Relaxed structures from a DFT study of O on Te's site at the coherent twin boundary on (111) in ZnTe (F-43m)

They can include metastable forms and reference structures, such as a clean host or a free molecule. Learned potentials proposed many of the starting structures, and made any amorphous part.

A guest at one site (OTe119Zn120), relaxed in r2SCAN:
240
Lattice="12.9704 -7.4884 0 0 14.9769 0 0 0 35.3345" pbc="T T T"
Zn 8.648 -0.001 -0.002
Zn 4.325 7.488 -0.002
Te 6.488 -3.746 2.643
Te 10.811 -3.745 2.642
Te 0.001 -0.001 2.643
Te 4.325 -0.001 2.641
Te 2.163 3.744 2.641
Te 6.485 3.743 2.643
Te 10.81 3.744 2.641
Te 0.002 7.49 2.643
Te 8.649 7.487 2.641
Te 2.164 11.232 2.641
Te 8.648 -0.001 2.652
Te 4.325 7.488 2.652
Zn 8.651 -4.994 3.532
Zn 6.484 -1.251 3.536
Zn 10.814 -1.25 3.536
Zn 2.164 -1.249 3.53
Zn 0.002 2.496 3.53
Zn 4.323 2.494 3.532
Zn 8.648 2.499 3.536
Zn 2.16 6.238 3.536
Zn 6.49 6.238 3.536
Zn 10.81 6.24 3.53
Zn 0.002 9.987 3.532
Zn 4.325 9.988 3.536
Te 8.653 -4.995 6.183
Te 6.478 -1.252 6.188
Te 10.817 -1.255 6.188
Te 2.161 -1.247 6.183
Te 0.002 2.492 6.183
Te 4.321 2.493 6.183
Te 8.65 2.504 6.188
Te 2.157 6.234 6.188
Te 6.496 6.237 6.188
Te 10.813 6.241 6.183
Te 0.002 9.988 6.183
Te 4.324 9.993 6.188
Zn 10.815 -6.244 7.081
Zn 4.312 -2.489 7.103
Zn 8.647 -2.496 7.069
Zn 2.159 1.245 7.081
Zn 6.489 1.249 7.069
Zn 10.811 1.245 7.069
Zn 0.002 4.976 7.103
Zn 4.327 4.992 7.069
Zn 8.662 4.999 7.103
Zn 2.163 8.734 7.069
Zn 6.485 8.737 7.069
Zn 0.002 12.486 7.081
Te 10.812 -6.242 9.746
Te 8.641 -2.496 9.727
Te 2.164 1.247 9.746
Te 10.814 1.239 9.727
Te 6.493 1.254 9.727
Te 4.334 4.992 9.727
Te 2.161 8.727 9.726
Te 6.482 8.742 9.727
Te 0.002 12.48 9.746
Te 4.289 -2.476 9.772
Te 0.002 4.949 9.772
Te 8.686 5.012 9.773
Zn 8.643 -4.99 10.62
Zn 10.81 -1.259 10.616
Zn 6.48 -1.244 10.616
Zn 4.332 2.498 10.62
Zn 8.658 2.499 10.616
Zn 2.165 6.23 10.616
Zn 6.495 6.245 10.616
Zn 0.002 9.977 10.62
Zn 4.317 9.987 10.616
Zn 2.118 -1.223 10.695
Zn 0.002 2.441 10.695
Zn 10.857 6.266 10.695
Te 8.658 -4.998 13.258
Te 10.81 -1.257 13.261
Te 6.481 -1.245 13.261
Te 4.318 2.49 13.258
Te 8.657 2.498 13.261
Te 2.165 6.231 13.261
Te 6.494 6.244 13.261
Te 0.003 9.992 13.258
Te 4.319 9.986 13.261
Te 2.08 -1.201 13.375
Te 0.003 2.398 13.375
Te 10.896 6.288 13.375
Zn 6.494 -3.749 14.121
Zn 10.83 -3.75 14.141
Zn 4.313 -0.016 14.141
Zn 8.649 -0.001 14.141
Zn 2.145 3.738 14.141
Zn 6.482 3.739 14.121
Zn 10.805 3.761 14.141
Zn 0.003 7.494 14.121
Zn 4.326 7.487 14.141
Zn 8.663 7.473 14.142
Zn 2.17 11.25 14.141
Zn 0.003 -0.002 14.681
Te 10.88 -3.874 16.776
Te 6.5 -3.753 16.767
O 0.003 -0.002 16.769
Te 4.181 0.003 16.776
Te 8.65 -0.001 16.784
Te 2.096 3.614 16.776
Te 6.476 3.736 16.767
Te 10.888 3.867 16.776
Te 0.003 7.501 16.767
Te 4.326 7.487 16.784
Te 8.795 7.492 16.776
Te 2.088 11.355 16.776
Zn 11.261 -6.502 17.463
Zn 1.715 0.987 17.464
Zn 0.003 12.998 17.463
Zn 4.324 -2.497 17.623
Zn 8.702 -2.549 17.635
Zn 6.417 1.228 17.635
Zn 10.83 1.318 17.635
Zn 4.274 4.939 17.635
Zn 0.003 4.989 17.623
Zn 8.651 4.992 17.623
Zn 6.559 8.716 17.635
Zn 2.145 8.806 17.635
Te 10.885 -6.284 20.155
Te 2.09 1.204 20.155
Te 0.002 12.565 20.155
Te 4.322 -2.495 20.279
Te 8.669 -2.504 20.278
Te 6.472 1.233 20.278
Te 10.807 1.267 20.278
Te 0.002 4.987 20.279
Te 4.306 4.985 20.278
Te 8.653 4.993 20.279
Te 6.503 8.722 20.278
Te 2.168 8.756 20.278
Zn 8.704 -5.025 21.084
Zn 4.271 2.463 21.084
Zn 0.002 10.047 21.084
Zn 6.489 -1.267 21.158
Zn 2.148 -1.24 21.156
Zn 10.825 -1.239 21.158
Zn 0.002 2.476 21.156
Zn 8.633 2.502 21.158
Zn 2.15 6.249 21.158
Zn 6.486 6.222 21.158
Zn 10.827 6.248 21.156
Zn 4.342 9.99 21.158
Te 8.676 -5.009 23.756
Te 6.492 -1.255 23.806
Te 2.161 -1.248 23.799
Te 10.813 -1.242 23.806
Te 0.002 2.492 23.799
Te 4.298 2.479 23.755
Te 8.641 2.494 23.806
Te 2.161 6.247 23.806
Te 6.482 6.233 23.806
Te 10.813 6.241 23.799
Te 0.002 10.015 23.756
Te 4.333 9.982 23.806
Zn 6.511 -3.76 24.673
Zn 10.812 -3.745 24.687
Zn 0.002 -0.001 24.698
Zn 4.324 -0.003 24.687
Zn 8.649 -0.001 24.697
Zn 2.161 3.743 24.687
Zn 6.462 3.729 24.673
Zn 10.809 3.745 24.687
Zn 0.002 7.516 24.673
Zn 4.325 7.487 24.697
Zn 8.65 7.486 24.687
Zn 2.164 11.233 24.687
Te 6.495 -3.75 27.34
Te 10.81 -3.744 27.349
Te 4.326 -0.001 27.349
Te 2.163 3.744 27.349
Te 6.478 3.738 27.34
Te 10.809 3.743 27.349
Te 0.001 7.498 27.34
Te 8.648 7.487 27.349
Te 2.164 11.232 27.349
Te 0.001 -0.001 27.357
Te 8.648 -0.001 27.356
Te 4.325 7.488 27.356
Zn 8.651 -4.995 28.247
Zn 6.487 -1.254 28.24
Zn 2.165 -1.25 28.244
Zn 10.815 -1.246 28.24
Zn 0.002 2.497 28.244
Zn 4.322 2.494 28.247
Zn 8.644 2.498 28.239
Zn 2.159 6.243 28.24
Zn 6.486 6.234 28.24
Zn 10.809 6.239 28.244
Zn 0.001 9.987 28.247
Zn 4.33 9.986 28.24
Te 8.649 -4.993 30.896
Te 6.486 -1.25 30.891
Te 2.164 -1.249 30.894
Te 10.811 -1.248 30.891
Te 0.001 2.497 30.894
Te 4.324 2.495 30.896
Te 8.647 2.497 30.891
Te 2.161 6.24 30.891
Te 6.487 6.238 30.891
Te 10.809 6.239 30.894
Te 0.001 9.984 30.896
Te 4.326 9.985 30.891
Zn 10.811 -6.241 31.783
Zn 4.326 -2.497 31.784
Zn 8.649 -2.495 31.782
Zn 2.162 1.247 31.783
Zn 6.487 1.246 31.782
Zn 10.808 1.248 31.782
Zn 0.001 4.993 31.784
Zn 4.324 4.993 31.782
Zn 8.647 4.991 31.784
Zn 2.165 8.736 31.782
Zn 6.486 8.734 31.782
Zn 0.001 12.481 31.783
Te 10.81 -6.241 34.435
Te 4.326 -2.497 34.435
Te 8.649 -2.495 34.436
Te 2.163 1.247 34.435
Te 6.488 1.246 34.436
Te 10.808 1.247 34.436
Te 0.001 4.993 34.436
Te 4.324 4.993 34.436
Te 8.647 4.991 34.435
Te 2.164 8.735 34.436
Te 6.485 8.735 34.436
Te 0.001 12.48 34.435
Zn 6.488 -3.746 35.325
Zn 10.81 -3.745 35.324
Zn 0.001 -0.001 35.325
Zn 4.325 -0.001 35.324
Zn 2.163 3.744 35.324
Zn 6.485 3.743 35.325
Zn 10.81 3.743 35.324
Zn 0.001 7.489 35.325
Zn 8.648 7.488 35.324
Zn 2.163 11.232 35.324
